Relaxed structures: amorphous Mg0.8Si0.2O0.73N0.31 on GaN

The learned potential PET-MAD made the insulator by melting and quenching. DFT then relaxed each cell, the stacks only partly.

A periodic stack with two interfaces, and hydrogen caps where the channel is cut (Ga120H18Mg55N144O56Si14), relaxed in r2SCAN:
407
Lattice="9.5674 5.5237 0 -9.5674 5.5237 0 0 0 46.9299" pbc="T T T"
Ga -6.412 5.526 0.03
Ga 3.124 5.525 0.074
Ga -0.039 5.552 0.084
Ga -1.622 2.763 0.372
N -0.011 1.826 0.62
N 3.116 1.866 0.624
N 4.728 4.607 0.621
N 7.941 4.626 0.61
N -3.222 7.386 0.63
N -0.042 7.392 0.625
N 3.164 7.366 0.62
N 1.564 10.111 0.65
N -4.817 4.593 0.659
N -1.619 4.619 0.665
N 1.543 4.613 0.683
N 6.346 7.362 0.662
Ga 0.023 1.826 2.611
Ga 3.184 1.847 2.572
Ga -4.787 4.604 2.58
Ga -1.603 4.628 2.634
Ga 1.592 4.599 2.613
Ga 4.781 4.6 2.571
Ga 7.967 4.605 2.553
Ga 6.352 7.349 2.623
Ga -3.192 7.372 2.568
Ga -0.006 7.382 2.582
Ga 3.183 7.37 2.582
Ga 1.593 10.123 2.584
N 0 0 3.237
N -4.784 2.762 3.237
N -1.595 2.762 3.237
N 1.595 2.762 3.237
N 4.784 2.762 3.237
N -6.378 5.524 3.237
N -3.189 5.524 3.237
N 0 5.524 3.237
N 3.189 5.524 3.237
N 6.378 5.524 3.237
N -1.595 8.286 3.237
N 1.595 8.286 3.237
Ga 0 0 5.194
Ga -4.784 2.762 5.194
Ga -1.595 2.762 5.194
Ga 1.595 2.762 5.194
Ga 4.784 2.762 5.194
Ga -6.378 5.524 5.194
Ga -3.189 5.524 5.194
Ga 0 5.524 5.194
Ga 3.189 5.524 5.194
Ga 6.378 5.524 5.194
Ga -1.595 8.286 5.194
Ga 1.595 8.286 5.194
N -3.189 1.841 5.835
N 0 1.841 5.835
N 3.189 1.841 5.835
N -7.973 4.603 5.835
N -4.784 4.603 5.835
N -1.595 4.603 5.835
N 1.595 4.603 5.835
N 4.784 4.603 5.835
N 7.973 4.603 5.835
N -3.189 7.365 5.835
N 0 7.365 5.835
N 3.189 7.365 5.835
Ga -3.189 1.841 7.791
Ga 0 1.841 7.791
Ga 3.189 1.841 7.791
Ga -7.973 4.603 7.791
Ga -4.784 4.603 7.791
Ga -1.595 4.603 7.791
Ga 1.595 4.603 7.791
Ga 4.784 4.603 7.791
Ga 7.973 4.603 7.791
Ga -3.189 7.365 7.791
Ga 0 7.365 7.791
Ga 3.189 7.365 7.791
N 0 0 8.432
N -4.784 2.762 8.432
N -1.595 2.762 8.432
N 1.595 2.762 8.432
N 4.784 2.762 8.432
N -6.378 5.524 8.432
N -3.189 5.524 8.432
N 0 5.524 8.432
N 3.189 5.524 8.432
N 6.378 5.524 8.432
N -1.595 8.286 8.432
N 1.595 8.286 8.432
Ga 0 0 10.389
Ga -4.784 2.762 10.389
Ga -1.595 2.762 10.389
Ga 1.595 2.762 10.389
Ga 4.784 2.762 10.389
Ga -6.378 5.524 10.389
Ga -3.189 5.524 10.389
Ga 0 5.524 10.389
Ga 3.189 5.524 10.389
Ga 6.378 5.524 10.389
Ga -1.595 8.286 10.389
Ga 1.595 8.286 10.389
N -3.189 1.841 11.029
N 0 1.841 11.029
N 3.189 1.841 11.029
N -7.973 4.603 11.029
N -4.784 4.603 11.029
N -1.595 4.603 11.029
N 1.595 4.603 11.029
N 4.784 4.603 11.029
N 7.973 4.603 11.029
N -3.189 7.365 11.029
N 0 7.365 11.029
N 3.189 7.365 11.029
H -3.189 1.841 12.049
H 0 1.841 12.049
H 3.189 1.841 12.049
H -7.973 4.603 12.049
H -1.595 4.603 12.049
H 4.784 4.603 12.049
H -3.189 7.365 12.049
H 0 7.365 12.049
H 3.189 7.365 12.049
H -3.189 1.841 16.009
H 0 1.841 16.009
H 3.189 1.841 16.009
H -7.973 4.603 16.009
H -1.595 4.603 16.009
H 4.784 4.603 16.009
H -3.189 7.365 16.009
H 0 7.365 16.009
H 3.189 7.365 16.009
N -3.189 1.841 17.029
N 0 1.841 17.029
N 3.189 1.841 17.029
N -7.973 4.603 17.029
N -4.784 4.603 17.029
N -1.595 4.603 17.029
N 1.595 4.603 17.029
N 4.784 4.603 17.029
N 7.973 4.603 17.029
N -3.189 7.365 17.029
N 0 7.365 17.029
N 3.189 7.365 17.029
Ga 0 0 17.669
Ga -4.784 2.762 17.669
Ga -1.595 2.762 17.669
Ga 1.595 2.762 17.669
Ga 4.784 2.762 17.669
Ga -6.378 5.524 17.669
Ga -3.189 5.524 17.669
Ga 0 5.524 17.669
Ga 3.189 5.524 17.669
Ga 6.378 5.524 17.669
Ga -1.595 8.286 17.669
Ga 1.595 8.286 17.669
N 0 0 19.626
N -4.784 2.762 19.626
N -1.595 2.762 19.626
N 1.595 2.762 19.626
N 4.784 2.762 19.626
N -6.378 5.524 19.626
N -3.189 5.524 19.626
N 0 5.524 19.626
N 3.189 5.524 19.626
N 6.378 5.524 19.626
N -1.595 8.286 19.626
N 1.595 8.286 19.626
Ga -3.189 1.841 20.266
Ga 0 1.841 20.266
Ga 3.189 1.841 20.266
Ga -7.973 4.603 20.266
Ga -4.784 4.603 20.266
Ga -1.595 4.603 20.266
Ga 1.595 4.603 20.266
Ga 4.784 4.603 20.266
Ga 7.973 4.603 20.266
Ga -3.189 7.365 20.266
Ga 0 7.365 20.266
Ga 3.189 7.365 20.266
N -3.189 1.841 22.223
N 0 1.841 22.223
N 3.189 1.841 22.223
N -7.973 4.603 22.223
N -4.784 4.603 22.223
N -1.595 4.603 22.223
N 1.595 4.603 22.223
N 4.784 4.603 22.223
N 7.973 4.603 22.223
N -3.189 7.365 22.223
N 0 7.365 22.223
N 3.189 7.365 22.223
Ga 0 0 22.863
Ga -4.784 2.762 22.863
Ga -1.595 2.762 22.863
Ga 1.595 2.762 22.863
Ga 4.784 2.762 22.863
Ga -6.378 5.524 22.863
Ga -3.189 5.524 22.863
Ga 0 5.524 22.863
Ga 3.189 5.524 22.863
Ga 6.378 5.524 22.863
Ga -1.595 8.286 22.863
Ga 1.595 8.286 22.863
N 0 0 24.82
N -4.784 2.762 24.82
N -1.595 2.762 24.82
N 1.595 2.762 24.82
N 4.784 2.762 24.82
N -6.378 5.524 24.82
N -3.189 5.524 24.82
N 0 5.524 24.82
N 3.189 5.524 24.82
N 6.378 5.524 24.82
N -1.595 8.286 24.82
N 1.595 8.286 24.82
Ga 0.003 1.835 25.425
Ga -7.971 4.603 25.482
Ga -4.776 4.607 25.461
Ga -1.591 4.612 25.468
Ga 1.598 4.613 25.467
Ga 4.784 4.596 25.476
Ga -6.364 7.363 25.458
Ga -3.186 7.365 25.495
Ga 0.005 7.368 25.477
Ga 3.189 7.364 25.476
Ga 6.38 7.361 25.456
Ga -1.582 10.124 25.474
N -3.149 1.828 27.422
N 0.034 1.858 27.353
N -7.946 4.602 27.419
N -4.72 4.592 27.387
N -1.548 4.606 27.441
N 1.63 4.617 27.436
N 4.809 4.588 27.44
N 0.054 7.349 27.413
N 3.227 7.349 27.443
N -6.336 7.381 27.395
N -1.54 10.134 27.404
N -3.165 7.349 27.456
Ga 1.633 2.754 27.925
Ga -4.748 2.772 28.018
Ga -1.547 2.752 27.958
Ga 6.428 5.486 28.021
Ga 0.046 0.033 28.084
Ga -6.32 5.522 28.101
Ga -3.155 5.504 28.081
Ga 0.04 5.541 28.088
Ga 3.232 5.512 28.094
Ga -4.753 8.27 28.104
Ga -1.531 8.286 28.138
Ga 1.627 8.291 28.068
O 1.493 2.737 29.844
O -4.652 2.74 29.885
O -1.375 2.692 29.91
N -6.216 5.531 29.914
O 6.429 5.486 29.883
O 1.716 8.255 29.948
N 0.076 0.307 29.977
O 4.799 2.776 30.012
O -3.03 5.396 29.992
O 0.093 5.49 29.986
O 3.226 5.457 29.995
N -1.469 8.282 29.97
Si 0.097 1.922 30.539
Mg -7.849 4.652 30.593
Mg -3.035 7.314 30.619
Mg -1.486 10.145 30.613
Mg -4.706 4.56 30.685
Mg -6.365 7.285 30.734
Mg 6.417 7.263 30.674
Mg -1.425 4.544 30.837
Mg 1.603 4.545 30.811
Mg 3.353 7.326 30.772
Mg 0.098 7.398 30.776
Mg 4.878 4.679 30.866
N 0.204 2.367 32.114
O 5.343 6.729 32.182
O -7.645 5.251 32.437
O 8.161 4.856 32.501
O -5.111 4.286 32.597
O 1.768 5.11 32.645
O 2.63 7.566 32.578
O -5.632 6.904 32.718
N 4.887 3.947 32.804
O -1.445 4.838 32.765
N -2.844 7.203 32.846
Mg 0.161 0.513 32.935
N -0.047 7.271 32.899
Si -4.317 7.886 32.995
Si -6.224 5.314 33.228
Mg 6.427 5.457 33.296
Si 1.513 6.631 33.304
Si -1.445 6.349 33.412
Mg 4.357 7.966 33.395
Mg -0.473 3.349 33.742
Mg 3.162 4.384 33.84
Mg -0.857 9.105 33.888
O -1.952 1.581 34.273
N -6.394 5.21 34.875
O 1.885 6.386 34.869
N 0.13 10.871 34.887
O -1.285 6.296 35.027
O 7.111 4.687 35.136
O 4.5 7.606 35.325
Si 8.188 5.955 35.375
O 0.406 3.792 35.456
O 3.807 4.128 35.612
Mg -3.199 2.304 35.736
Si -7.936 5.277 35.723
Mg 0.443 5.747 36.132
Mg 3.44 5.993 36.241
Mg -5.902 3.646 36.271
Mg 5.73 3.705 36.354
Mg -2.472 5.82 36.494
O -7.644 6.613 36.628
O -3.744 7.245 36.642
O 1.699 9.4 36.576
O -1.709 1.316 36.719
Mg 2.115 3.362 36.678
O -2.764 3.878 36.657
Mg -5.56 6.47 36.663
Mg -0.845 3.508 36.937
O 1.845 5.306 37.529
N -5.285 4.768 37.838
N -0.931 5.452 37.934
O 3.592 2.583 37.999
O 4.356 6.014 37.979
O 0.538 2.729 38.263
N 6.463 4.077 38.341
O -0.411 10.625 38.294
Mg -0.858 1.41 38.491
O -0.587 8.156 38.456
Mg 1.193 9.404 38.465
Mg 2.087 1.443 38.589
Mg -3.498 3.928 38.588
Mg -3.895 7.547 38.684
Si -1.505 9.535 38.808
Mg 6 6.122 38.867
Mg 2.684 6.513 38.88
Mg 4.226 4.158 38.981
Mg 0.637 4.491 39.119
Si -0.879 6.638 39.108
Si -6.006 4.416 39.365
O -2.452 2.114 39.453
N 2.746 8.39 39.532
N -7.397 5.433 39.886
O -2.334 6.87 39.905
O 2.827 4.886 40.321
N -4.619 4.605 40.448
N 0.335 6.483 40.397
O -4.785 8.194 40.363
O -1.22 9.706 40.463
O 5.326 5.477 40.697
N -0.187 3.799 41.063
Mg -3.155 5.654 41.332
Mg 1.858 7.883 41.31
Mg -1.766 2.552 41.354
Mg -9.007 5.302 41.351
Mg 7.032 5.112 41.538
Si 3.876 5.445 41.468
Mg -1.178 7.987 41.504
Mg -6.211 5.716 41.639
Mg -4.935 3.069 41.705
Mg 1.603 3.081 41.742
Si -0.085 5.359 41.686
Si -4.454 8.346 41.894
N 3.595 6.841 42.304
O -2.979 8.84 42.44
O 4.047 4.011 42.501
O 0.452 8.847 42.538
N 1.789 1.184 42.599
N -1.315 6.161 42.586
O -4.632 6.885 42.625
N -1.5 0.875 42.668
O -3.08 3.43 42.734
O -6.212 4.019 42.927
O 1.259 5.01 42.882
Mg 0.175 1.496 43.777
Mg -1.933 4.723 43.838
Mg 6.339 7.252 43.851
Mg 1.695 10.052 43.999
Mg -0.085 7.469 44.089
Mg 3.191 7.574 44.111
Mg 3.03 1.763 44.202
Mg 7.946 4.781 44.224
Mg -3.238 7.38 44.237
Mg -4.878 4.559 44.324
Mg 4.588 4.61 44.393
Si 1.396 4.692 44.5
N 1.35 3.049 44.928
O 2.827 5.434 45.045
N -3.246 5.512 45.022
N 6.23 5.565 44.953
O 1.567 8.228 45.035
O -1.616 8.36 45.005
O 0.086 10.98 45.035
O 4.637 2.758 45.053
O -6.455 5.543 45.139
O 0.117 5.556 45.121
O 4.795 8.216 45.064
Ga 1.535 2.804 46.832
Ga -3.245 5.533 46.835
Ga 6.331 5.53 46.787
Ga 4.734 2.749 46.918
Ga -1.643 8.315 46.877
Ga 1.567 8.291 46.887
Ga 4.773 8.289 46.903
Ga -0.007 11.015 46.878

A periodic stack with two interfaces, and hydrogen caps where the channel is cut (Ga120H18Mg55N144O56Si14), relaxed in r2SCAN:
407
Lattice="9.5674 5.5237 0 -9.5674 5.5237 0 0 0 47.6135" pbc="T T T"
Ga -1.559 2.77 0.026
Ga 3.219 5.531 0.045
Ga 1.613 8.27 0.023
Ga -0.014 11.038 0.026
Ga 1.614 2.713 0.137
Ga 4.772 8.268 0.072
N -4.773 4.583 0.621
N -1.587 4.619 0.638
N 1.609 4.6 0.579
N 4.79 4.596 0.616
N -0.003 7.347 0.604
N -3.197 7.357 0.593
N 6.38 7.352 0.608
N 0.014 1.84 0.721
N 3.205 7.341 0.687
N -6.366 7.356 0.705
N -1.604 10.113 0.655
N 1.605 10.114 0.652
Ga -3.185 7.367 2.548
Ga -0.002 1.836 2.632
Ga -7.972 4.605 2.588
Ga -4.78 4.608 2.585
Ga -1.596 4.61 2.585
Ga 1.591 4.608 2.589
Ga 4.79 4.598 2.581
Ga -6.369 7.362 2.621
Ga -0.01 7.367 2.559
Ga 3.188 7.366 2.625
Ga 6.381 7.358 2.582
Ga -1.596 10.119 2.582
N 0 0 3.237
N -4.784 2.762 3.237
N -1.595 2.762 3.237
N 1.595 2.762 3.237
N 4.784 2.762 3.237
N -6.378 5.524 3.237
N -3.189 5.524 3.237
N 0 5.524 3.237
N 3.189 5.524 3.237
N 6.378 5.524 3.237
N -1.595 8.286 3.237
N 1.595 8.286 3.237
Ga 0 0 5.194
Ga -4.784 2.762 5.194
Ga -1.595 2.762 5.194
Ga 1.595 2.762 5.194
Ga 4.784 2.762 5.194
Ga -6.378 5.524 5.194
Ga -3.189 5.524 5.194
Ga 0 5.524 5.194
Ga 3.189 5.524 5.194
Ga 6.378 5.524 5.194
Ga -1.595 8.286 5.194
Ga 1.595 8.286 5.194
N -3.189 1.841 5.834
N 0 1.841 5.834
N 3.189 1.841 5.834
N -7.973 4.603 5.834
N -4.784 4.603 5.834
N -1.595 4.603 5.834
N 1.595 4.603 5.834
N 4.784 4.603 5.834
N 7.973 4.603 5.834
N -3.189 7.365 5.834
N 0 7.365 5.834
N 3.189 7.365 5.834
Ga -3.189 1.841 7.792
Ga 0 1.841 7.792
Ga 3.189 1.841 7.792
Ga -7.973 4.603 7.792
Ga -4.784 4.603 7.792
Ga -1.595 4.603 7.792
Ga 1.595 4.603 7.792
Ga 4.784 4.603 7.792
Ga 7.973 4.603 7.792
Ga -3.189 7.365 7.792
Ga 0 7.365 7.792
Ga 3.189 7.365 7.792
N 0 0 8.432
N -4.784 2.762 8.432
N -1.595 2.762 8.432
N 1.595 2.762 8.432
N 4.784 2.762 8.432
N -6.378 5.524 8.432
N -3.189 5.524 8.432
N 0 5.524 8.432
N 3.189 5.524 8.432
N 6.378 5.524 8.432
N -1.595 8.286 8.432
N 1.595 8.286 8.432
Ga 0 0 10.389
Ga -4.784 2.762 10.389
Ga -1.595 2.762 10.389
Ga 1.595 2.762 10.389
Ga 4.784 2.762 10.389
Ga -6.378 5.524 10.389
Ga -3.189 5.524 10.389
Ga 0 5.524 10.389
Ga 3.189 5.524 10.389
Ga 6.378 5.524 10.389
Ga -1.595 8.286 10.389
Ga 1.595 8.286 10.389
N -3.189 1.841 11.029
N 0 1.841 11.029
N 3.189 1.841 11.029
N -7.973 4.603 11.029
N -4.784 4.603 11.029
N -1.595 4.603 11.029
N 1.595 4.603 11.029
N 4.784 4.603 11.029
N 7.973 4.603 11.029
N -3.189 7.365 11.029
N 0 7.365 11.029
N 3.189 7.365 11.029
H -3.189 1.841 12.049
H 0 1.841 12.049
H 3.189 1.841 12.049
H -7.973 4.603 12.049
H -1.595 4.603 12.049
H 4.784 4.603 12.049
H -3.189 7.365 12.049
H 0 7.365 12.049
H 3.189 7.365 12.049
H -3.189 1.841 16.009
H 0 1.841 16.009
H 3.189 1.841 16.009
H -7.973 4.603 16.009
H -1.595 4.603 16.009
H 4.784 4.603 16.009
H -3.189 7.365 16.009
H 0 7.365 16.009
H 3.189 7.365 16.009
N -3.189 1.841 17.029
N 0 1.841 17.029
N 3.189 1.841 17.029
N -7.973 4.603 17.029
N -4.784 4.603 17.029
N -1.595 4.603 17.029
N 1.595 4.603 17.029
N 4.784 4.603 17.029
N 7.973 4.603 17.029
N -3.189 7.365 17.029
N 0 7.365 17.029
N 3.189 7.365 17.029
Ga 0 0 17.669
Ga -4.784 2.762 17.669
Ga -1.595 2.762 17.669
Ga 1.595 2.762 17.669
Ga 4.784 2.762 17.669
Ga -6.378 5.524 17.669
Ga -3.189 5.524 17.669
Ga 0 5.524 17.669
Ga 3.189 5.524 17.669
Ga 6.378 5.524 17.669
Ga -1.595 8.286 17.669
Ga 1.595 8.286 17.669
N 0 0 19.626
N -4.784 2.762 19.626
N -1.595 2.762 19.626
N 1.595 2.762 19.626
N 4.784 2.762 19.626
N -6.378 5.524 19.626
N -3.189 5.524 19.626
N 0 5.524 19.626
N 3.189 5.524 19.626
N 6.378 5.524 19.626
N -1.595 8.286 19.626
N 1.595 8.286 19.626
Ga -3.189 1.841 20.266
Ga 0 1.841 20.266
Ga 3.189 1.841 20.266
Ga -7.973 4.603 20.266
Ga -4.784 4.603 20.266
Ga -1.595 4.603 20.266
Ga 1.595 4.603 20.266
Ga 4.784 4.603 20.266
Ga 7.973 4.603 20.266
Ga -3.189 7.365 20.266
Ga 0 7.365 20.266
Ga 3.189 7.365 20.266
N -3.189 1.841 22.223
N 0 1.841 22.223
N 3.189 1.841 22.223
N -7.973 4.603 22.223
N -4.784 4.603 22.223
N -1.595 4.603 22.223
N 1.595 4.603 22.223
N 4.784 4.603 22.223
N 7.973 4.603 22.223
N -3.189 7.365 22.223
N 0 7.365 22.223
N 3.189 7.365 22.223
Ga 0 0 22.863
Ga -4.784 2.762 22.863
Ga -1.595 2.762 22.863
Ga 1.595 2.762 22.863
Ga 4.784 2.762 22.863
Ga -6.378 5.524 22.863
Ga -3.189 5.524 22.863
Ga 0 5.524 22.863
Ga 3.189 5.524 22.863
Ga 6.378 5.524 22.863
Ga -1.595 8.286 22.863
Ga 1.595 8.286 22.863
N 0 0 24.82
N -4.784 2.762 24.82
N -1.595 2.762 24.82
N 1.595 2.762 24.82
N 4.784 2.762 24.82
N -6.378 5.524 24.82
N -3.189 5.524 24.82
N 0 5.524 24.82
N 3.189 5.524 24.82
N 6.378 5.524 24.82
N -1.595 8.286 24.82
N 1.595 8.286 24.82
Ga -0.008 1.851 25.415
Ga 3.2 1.86 25.428
Ga -1.576 4.586 25.444
Ga -3.183 7.395 25.448
Ga 1.593 10.123 25.415
Ga -4.812 4.595 25.47
Ga 1.579 4.588 25.507
Ga 4.782 4.599 25.485
Ga 0.001 7.359 25.508
Ga 3.185 7.366 25.493
Ga 6.368 7.369 25.498
Ga -1.579 10.133 25.501
N -0.061 1.89 27.317
N 3.251 1.916 27.331
N -7.95 4.624 27.329
N -1.645 4.555 27.39
N 4.792 4.596 27.418
N -3.129 7.402 27.422
N 3.162 7.377 27.449
N 1.528 4.523 27.466
N -4.864 4.656 27.545
N 0.011 7.353 27.458
N 6.307 7.387 27.452
N -1.504 10.17 27.505
Ga -3.195 5.544 27.745
Ga 0.148 0.128 28.008
Ga 1.587 2.621 28.04
Ga 3.137 5.485 28.015
Ga -6.511 5.685 28.015
Ga -1.635 2.724 28.082
Ga 6.379 5.525 28.054
Ga -1.533 8.311 28.135
Ga 1.584 8.342 28.06
Ga -0.072 5.472 28.225
Ga -4.749 8.291 28.181
Ga 4.718 8.294 28.195
N 1.564 1.119 29.489
O 3.026 5.409 29.813
O 1.4 8.758 29.85
O -1.573 2.461 29.909
O 6.407 5.42 29.872
N -0.411 5.48 30.036
N -4.672 8.036 30.016
O -1.546 8.322 30.058
O 4.653 8.299 30.059
Mg 0.157 7.376 30.629
Mg -3.035 7.183 30.72
Mg 4.517 4.458 30.765
Mg -7.875 4.917 30.781
Mg 0.032 1.867 30.906
Mg 7.73 4.535 30.915
Mg 6.182 7.136 30.889
Mg -6.278 7.251 30.939
Mg 3.364 6.978 30.975
Mg -1.646 4.174 31.117
Mg 1.398 4.904 31.09
O -6.173 5.408 31.647
O -0.047 0.028 31.704
O 2.841 3.544 31.719
Mg -4.694 4.064 31.728
O 1.613 6.747 31.771
O -3.157 5.637 31.915
O 4.824 6.052 31.887
O -0.001 3.484 32.076
O -3.028 3.037 32.163
O 7.333 4.923 32.835
O -0.16 8.886 33.041
Mg 1.551 7.983 33.16
Si -0.645 10.454 33.172
Si 2.847 3.368 33.362
O 3.31 8.977 33.424
Si -2.644 5.753 33.504
O 2.516 1.739 33.551
Si -0.038 4.168 33.614
N -0.967 5.577 33.632
Mg -6.23 5.494 33.736
Mg 5.409 5.493 33.677
O 4.329 3.687 33.945
Mg -2.778 2.688 34.024
O -2.909 7.257 34.029
N 1.575 4.174 34.124
O -3.538 4.679 34.438
Mg -0.88 7.527 34.367
O -0.085 0.203 34.483
O -0.854 3.057 34.581
O 3.95 6.536 34.592
Mg 0.946 1.959 34.726
Si 3.321 8.026 34.856
O 6.593 6.596 35.066
N 1.664 7.639 35.123
Mg -4.359 7.924 35.139
Mg 2.067 5.548 35.665
N -5.424 6.083 35.819
N -5.235 3.238 36.001
O -1.008 8.539 35.97
Si -4.353 4.684 36.068
Mg 8.205 6.226 36.067
Mg 5.033 6.814 36.265
O 6.008 3.695 36.385
O 1.855 1.989 36.533
Mg -1.367 3.938 36.482
Mg 0.85 8.724 36.512
O 0.568 4.417 36.744
Si -6.316 6.75 37.138
Si -2.118 8.968 37.06
O 3.323 5.691 37.189
N -3.132 4.666 37.268
N -0.738 2.205 37.546
Si 0.784 2.979 37.483
Mg 4.811 4.549 37.692
O 8.042 4.847 37.686
O 4.074 2.362 37.94
O 5.682 6.624 38.056
O -6.95 5.732 38.324
O -2.128 7.867 38.267
N 1.289 8.669 38.423
Mg 2.843 7.148 38.481
Mg -3.851 3.127 38.618
Mg 7.551 6.511 38.694
Mg -2.423 5.926 38.826
O 1.497 3.144 38.925
O -5.722 3.375 39.09
Si -7.123 4.189 39.1
Mg -0.555 8.574 39.256
O 5.05 4.347 39.607
Mg 2.958 4.259 39.719
Mg -4.504 7.936 39.65
Mg -0.831 3.08 39.828
Mg 1.79 1.438 39.962
O -0.88 5.12 39.953
Mg 5.104 6.293 40.03
N -2.767 2.179 40.284
N 2.797 6.202 40.339
O -3.553 6.451 40.414
Mg 0.697 6.322 40.477
O -7.518 4.721 40.617
O 3.348 2.619 40.964
N 0.172 1.685 41.107
N -0.597 7.843 41.145
Mg -1.879 6.025 41.616
Mg 0.244 9.542 41.879
Mg -1.661 1.039 41.952
Mg -3.25 3.263 42.134
Mg -2.292 8.644 42.096
Mg -4.626 6.287 42.185
Mg 3.096 5.85 42.305
Mg 3.09 9.243 42.289
Mg 0.098 3.375 42.415
Si 3.196 3.236 42.545
Mg 1.387 0.891 42.667
N -4.736 4.418 42.815
O -1.496 4.452 42.812
O 8.124 4.709 42.75
N 1.864 4.276 42.867
O 4.468 4.28 42.865
O -3.047 7.165 43.015
O 6.559 7.182 43.183
O 1.517 10.04 43.202
N -6.381 7.279 43.408
O 3.125 7.357 43.52
O 0.131 1.928 43.736
Mg -4.804 4.595 44.774
Mg -1.589 4.55 44.765
Mg 4.842 4.576 44.782
Mg 8.029 4.693 44.766
Mg 1.637 4.495 44.869
Mg -3.206 7.317 44.924
Mg -3.104 1.813 45.008
Mg -7.965 4.602 45.095
Si -6.287 7.246 45.093
Mg 0.05 7.37 45.119
Si 3.16 7.387 45.124
Si -0.035 1.794 45.301
O 0.071 5.46 45.635
N -1.592 8.335 45.585
N 4.522 2.744 45.674
O -3.171 5.402 45.687
O 6.336 5.488 45.699
N -6.332 5.673 45.718
O 3.233 5.742 45.658
O 4.602 8.107 45.711
N 1.805 8.168 45.75
N -0.001 0.175 45.773
O 1.601 2.567 45.784
N -1.373 2.738 45.778
Ga -1.605 8.306 47.454
Ga -6.372 5.534 47.597
Ga -3.183 5.514 47.567
Ga -0.011 5.513 47.565
Ga 6.403 5.489 47.578
Ga -4.806 8.266 47.559
